Relaxed crystal structures

TlCd15Be4S20 (P1), relaxed in r2SCANh:
{"group": "P1", "cell": {"a": 12.708, "b": 12.583, "c": 11.412, "alpha": 89.71, "beta": 89.88, "gamma": 89.9}, "sites": [["Tl", "1a", 0.1903, 0.066, 0.2718], ["Tl", "1a", 0.6978, 0.5907, 0.7495], ["Cd", "1a", 0.1978, 0.0936, 0.7494], ["Cd", "1a", 0.697, 0.5921, 0.2522], ["Cd", "1a", 0.6961, 0.0929, 0.4991], ["Cd", "1a", 0.6999, 0.0928, 0.0007], ["Cd", "1a", 0.1977, 0.5951, 0.4995], ["Cd", "1a", 0.1972, 0.5934, -0.0008], ["Cd", "1a", 0.8133, 0.9035, 0.2467], ["Cd", "1a", 0.7912, 0.9026, 0.7518], ["Cd", "1a", 0.3003, 0.4056, 0.2463], ["Cd", "1a", 0.3, 0.4079, 0.7534], ["Cd", "1a", 0.3046, 0.906, 0.9981], ["Cd", "1a", 0.3053, 0.9138, 0.4977], ["Cd", "1a", 0.8023, 0.4037, 0.0072], ["Cd", "1a", 0.8069, 0.4017, 0.497], ["Cd", "1a", 0.0953, 0.8034, 0.2476], ["Cd", "1a", 0.0951, 0.8055, 0.7495], ["Cd", "1a", 0.586, 0.3026, 0.2496], ["Cd", "1a", 0.5933, 0.3002, 0.7589], ["Cd", "1a", 0.593, 0.8049, 0.0078], ["Cd", "1a", 0.5888, 0.8071, 0.4958], ["Cd", "1a", 0.095, 0.2978, 1.0023], ["Cd", "1a", 0.0942, 0.3071, 0.5039], ["Cd", "1a", 0.9007, 0.1953, 0.2494], ["Cd", "1a", 0.9068, 0.1949, 0.7478], ["Cd", "1a", 0.4053, 0.6986, 0.2508], ["Cd", "1a", 0.4062, 0.6989, 0.7456], ["Cd", "1a", 0.4037, 0.1959, 1.0045], ["Cd", "1a", 0.4132, 0.2039, 0.5074], ["Cd", "1a", 0.9108, 0.7005, 0.0033], ["Cd", "1a", 0.9122, 0.6966, 0.4969], ["Be", "1a", 0.9979, -0.0071, 0.9889], ["Be", "1a", 0.9929, 1.0047, 0.5073], ["Be", "1a", 0.4997, 0.4978, 0.0013], ["Be", "1a", 0.4968, 0.5038, 0.4986], ["Be", "1a", 0.5119, 1.0009, 0.2553], ["Be", "1a", 0.4996, 0.0015, 0.7525], ["Be", "1a", 0.0001, 0.4981, 0.25], ["Be", "1a", 0.0001, 0.5001, 0.7484], ["S", "1a", 0.2497, 0.2492, 0.1261], ["S", "1a", 0.2515, 0.2525, 0.6257], ["S", "1a", 0.7513, 0.7474, 0.1246], ["S", "1a", 0.748, 0.7455, 0.6195], ["S", "1a", 0.7419, 0.2519, 0.3732], ["S", "1a", 0.7531, 0.2513, 0.8768], ["S", "1a", 0.2506, 0.7537, 0.3761], ["S", "1a", 0.2525, 0.7475, 0.8706], ["S", "1a", 0.0162, 0.1455, 0.4161], ["S", "1a", 0.0465, 0.1297, 0.8892], ["S", "1a", 0.5468, 0.6333, 0.3929], ["S", "1a", 0.5481, 0.6326, 0.8918], ["S", "1a", 0.5501, 0.1313, 0.1409], ["S", "1a", 0.5521, 0.1327, 0.649], ["S", "1a", 0.0475, 0.6284, 0.143], ["S", "1a", 0.0476, 0.632, 0.6434], ["S", "1a", 0.9574, 0.8697, 0.3949], ["S", "1a", 0.9448, 0.8644, 0.8817], ["S", "1a", 0.451, 0.3743, 0.3933], ["S", "1a", 0.4517, 0.3697, 0.8941], ["S", "1a", 0.4528, 0.8712, 0.1461], ["S", "1a", 0.4549, 0.8703, 0.6437], ["S", "1a", 0.9534, 0.3669, 0.1437], ["S", "1a", 0.9507, 0.371, 0.646], ["S", "1a", 0.1227, 0.9274, 0.0785], ["S", "1a", 0.1317, 0.9558, 0.6052], ["S", "1a", 0.6301, 0.4537, 0.1077], ["S", "1a", 0.6318, 0.4504, 0.6076], ["S", "1a", 0.6455, 0.9495, 0.3535], ["S", "1a", 0.6271, 0.9522, 0.8618], ["S", "1a", 0.1317, 0.455, 0.3575], ["S", "1a", 0.1275, 0.4527, 0.8587], ["S", "1a", 0.8716, 0.0453, 0.1028], ["S", "1a", 0.86, 0.0412, 0.6147], ["S", "1a", 0.3701, 0.55, 0.1055], ["S", "1a", 0.3685, 0.5474, 0.6077], ["S", "1a", 0.4014, 0.0488, 0.3754], ["S", "1a", 0.3687, 0.0486, 0.8568], ["S", "1a", 0.8688, 0.5465, 0.3569], ["S", "1a", 0.867, 0.5471, 0.8602]]}

Tl2Cd31Be7S40 (P1), relaxed in r2SCANh:
{"group": "P1", "cell": {"a": 12.778, "b": 12.628, "c": 11.46, "alpha": 89.68, "beta": 89.78, "gamma": 89.79}, "sites": [["Tl", "1a", 0.1951, 0.0584, 0.2714], ["Tl", "1a", -0.0006, 0.5009, 0.7535], ["Cd", "1a", 0.6837, 0.5938, 0.7472], ["Cd", "1a", 0.1999, 0.0967, 0.7483], ["Cd", "1a", 0.6962, 0.5941, 0.2515], ["Cd", "1a", 0.6944, 0.0921, 0.4997], ["Cd", "1a", 0.6984, 0.0915, 0.9987], ["Cd", "1a", 0.2069, 0.5967, 0.4888], ["Cd", "1a", 0.2022, 0.5996, 0.0087], ["Cd", "1a", 0.8098, 0.9089, 0.2475], ["Cd", "1a", 0.7905, 0.8981, 0.747], ["Cd", "1a", 0.3008, 0.4034, 0.2469], ["Cd", "1a", 0.3147, 0.4057, 0.7494], ["Cd", "1a", 0.3044, 0.9062, -0.0028], ["Cd", "1a", 0.3084, 0.9133, 0.4991], ["Cd", "1a", 0.7975, 0.4021, 0.0126], ["Cd", "1a", 0.7926, 0.4043, 0.4901], ["Cd", "1a", 0.0953, 0.8042, 0.2463], ["Cd", "1a", 0.0964, 0.8176, 0.752], ["Cd", "1a", 0.5835, 0.3013, 0.2496], ["Cd", "1a", 0.5974, 0.3025, 0.7566], ["Cd", "1a", 0.5908, 0.803, 0.0048], ["Cd", "1a", 0.5919, 0.8054, 0.4986], ["Cd", "1a", 0.0965, 0.2878, 0.0145], ["Cd", "1a", 0.0991, 0.3012, 0.4933], ["Cd", "1a", 0.8988, 0.1956, 0.2482], ["Cd", "1a", 0.9028, 0.1842, 0.7512], ["Cd", "1a", 0.4101, 0.7008, 0.2503], ["Cd", "1a", 0.4061, 0.6991, 0.7494], ["Cd", "1a", 0.4051, 0.1951, 0.0041], ["Cd", "1a", 0.4156, 0.2043, 0.5086], ["Cd", "1a", 0.9075, 0.7073, 0.01], ["Cd", "1a", 0.903, 0.7026, 0.4895], ["Be", "1a", 0.9968, 0.9939, 0.9887], ["Be", "1a", 0.994, 0.0046, 0.5034], ["Be", "1a", 0.4991, 0.5011, 0.0024], ["Be", "1a", 0.499, 0.5018, 0.4986], ["Be", "1a", 0.5109, 0.0014, 0.2547], ["Be", "1a", 0.5003, 0.0009, 0.7524], ["Be", "1a", -0.0006, 0.4987, 0.2498], ["S", "1a", 0.253, 0.242, 0.1334], ["S", "1a", 0.252, 0.2549, 0.624], ["S", "1a", 0.7477, 0.7523, 0.1285], ["S", "1a", 0.7474, 0.743, 0.6192], ["S", "1a", 0.7401, 0.2484, 0.3698], ["S", "1a", 0.7541, 0.2512, 0.878], ["S", "1a", 0.2533, 0.7581, 0.371], ["S", "1a", 0.2492, 0.7485, 0.8706], ["S", "1a", 0.022, 0.1408, 0.4055], ["S", "1a", 0.0477, 0.1294, 0.8888], ["S", "1a", 0.5472, 0.6332, 0.3935], ["S", "1a", 0.5424, 0.6334, 0.8956], ["S", "1a", 0.5502, 0.1305, 0.1401], ["S", "1a", 0.5526, 0.133, 0.6506], ["S", "1a", 0.0462, 0.6298, 0.1433], ["S", "1a", 0.0559, 0.6536, 0.6247], ["S", "1a", 0.9575, 0.8727, 0.3898], ["S", "1a", 0.9433, 0.8665, 0.8818], ["S", "1a", 0.4495, 0.3735, 0.3933], ["S", "1a", 0.4569, 0.3681, 0.8972], ["S", "1a", 0.4523, 0.8732, 0.1445], ["S", "1a", 0.4551, 0.8696, 0.6447], ["S", "1a", 0.9533, 0.3671, 0.1436], ["S", "1a", 0.9428, 0.3499, 0.627], ["S", "1a", 0.1223, 0.9297, 0.0779], ["S", "1a", 0.1336, 0.961, 0.6024], ["S", "1a", 0.6275, 0.4543, 0.1117], ["S", "1a", 0.6282, 0.4508, 0.6066], ["S", "1a", 0.6423, 0.9498, 0.355], ["S", "1a", 0.6281, 0.9514, 0.8601], ["S", "1a", 0.1317, 0.4555, 0.356], ["S", "1a", 0.1522, 0.4429, 0.8776], ["S", "1a", 0.8705, 0.047, 0.1009], ["S", "1a", 0.8606, 0.0386, 0.6102], ["S", "1a", 0.3706, 0.5489, 0.1115], ["S", "1a", 0.3697, 0.5496, 0.6064], ["S", "1a", 0.401, 0.0503, 0.3759], ["S", "1a", 0.3687, 0.0488, 0.8563], ["S", "1a", 0.868, 0.5464, 0.356], ["S", "1a", 0.845, 0.5568, 0.8764]]}

Tl2Cd23Be5S30 (P1), relaxed in r2SCANh:
{"group": "P1", "cell": {"a": 9.044, "b": 10.654, "c": 15.711, "alpha": 104.29, "beta": 73.39, "gamma": 89.11}, "sites": [["Tl", "1a", 0.3229, 0.19, 0.8665], ["Tl", "1a", 0.8378, 0.8313, 0.3282], ["Cd", "1a", 0.5203, 0.3368, 0.5363], ["Cd", "1a", 0.6901, 0.4874, 0.1947], ["Cd", "1a", 0.8545, 0.6722, 0.8681], ["Cd", "1a", 0.0283, 0.8407, 0.5454], ["Cd", "1a", 0.2049, 0.0086, 0.1919], ["Cd", "1a", 0.8075, 0.9978, 0.8021], ["Cd", "1a", 0.9706, 0.1759, 0.4684], ["Cd", "1a", 0.1426, 0.3324, 0.1334], ["Cd", "1a", 0.3197, 0.4943, 0.7955], ["Cd", "1a", 0.4674, 0.6561, 0.4691], ["Cd", "1a", 0.6281, 0.832, 0.1311], ["Cd", "1a", 0.9312, 0.3224, 0.928], ["Cd", "1a", 0.0988, 0.4878, 0.5993], ["Cd", "1a", 0.2801, 0.6501, 0.2555], ["Cd", "1a", 0.4332, 0.8299, 0.9269], ["Cd", "1a", 0.598, 0.9973, 0.6037], ["Cd", "1a", 0.7574, 0.1737, 0.258], ["Cd", "1a", 0.2313, 0.839, 0.7406], ["Cd", "1a", 0.3869, 0.0154, 0.4034], ["Cd", "1a", 0.5721, 0.1735, 0.0634], ["Cd", "1a", 0.7494, 0.3439, 0.7347], ["Cd", "1a", 0.8998, 0.5035, 0.4109], ["Cd", "1a", 0.0859, 0.6683, 0.054], ["Be", "1a", 0.9853, 1.0011, 0.0074], ["Be", "1a", 0.1664, 0.159, 0.6609], ["Be", "1a", 0.3363, 0.3332, 0.3326], ["Be", "1a", 0.5073, 0.5066, -0.004], ["Be", "1a", 0.667, 0.6685, 0.6677], ["S", "1a", 0.5421, 0.0415, 0.9155], ["S", "1a", 0.7067, 0.21, 0.5849], ["S", "1a", 0.8759, 0.3858, 0.2564], ["S", "1a", 0.0459, 0.5345, 0.9077], ["S", "1a", 0.2066, 0.7009, 0.5876], ["S", "1a", 0.3672, 0.8745, 0.252], ["S", "1a", 0.7575, 0.0297, 0.1051], ["S", "1a", 0.9434, 0.196, 0.7641], ["S", "1a", 0.1116, 0.3693, 0.4339], ["S", "1a", 0.2755, 0.5326, 0.0955], ["S", "1a", 0.4403, 0.7022, 0.7652], ["S", "1a", 0.5733, 0.8714, 0.4443], ["S", "1a", 0.1562, 0.8939, 0.0424], ["S", "1a", 0.3174, 0.0352, 0.6866], ["S", "1a", 0.4899, 0.2279, 0.3776], ["S", "1a", 0.6556, 0.3936, 0.0393], ["S", "1a", 0.8279, 0.5646, 0.7086], ["S", "1a", 0.019, 0.7124, 0.384], ["S", "1a", 0.0363, 0.1919, 0.0153], ["S", "1a", 0.2586, 0.3451, 0.6544], ["S", "1a", 0.4306, 0.5145, 0.3205], ["S", "1a", 0.5898, 0.6908, 0.9879], ["S", "1a", 0.7584, 0.8518, 0.6553], ["S", "1a", 0.9379, 0.0482, 0.3153], ["S", "1a", 0.9791, 0.8882, 0.873], ["S", "1a", 0.1354, 0.0558, 0.5321], ["S", "1a", 0.3212, 0.2254, 0.2008], ["S", "1a", 0.5063, 0.4106, 0.8649], ["S", "1a", 0.6458, 0.5534, 0.5379], ["S", "1a", 0.8173, 0.6982, 0.1766]]}
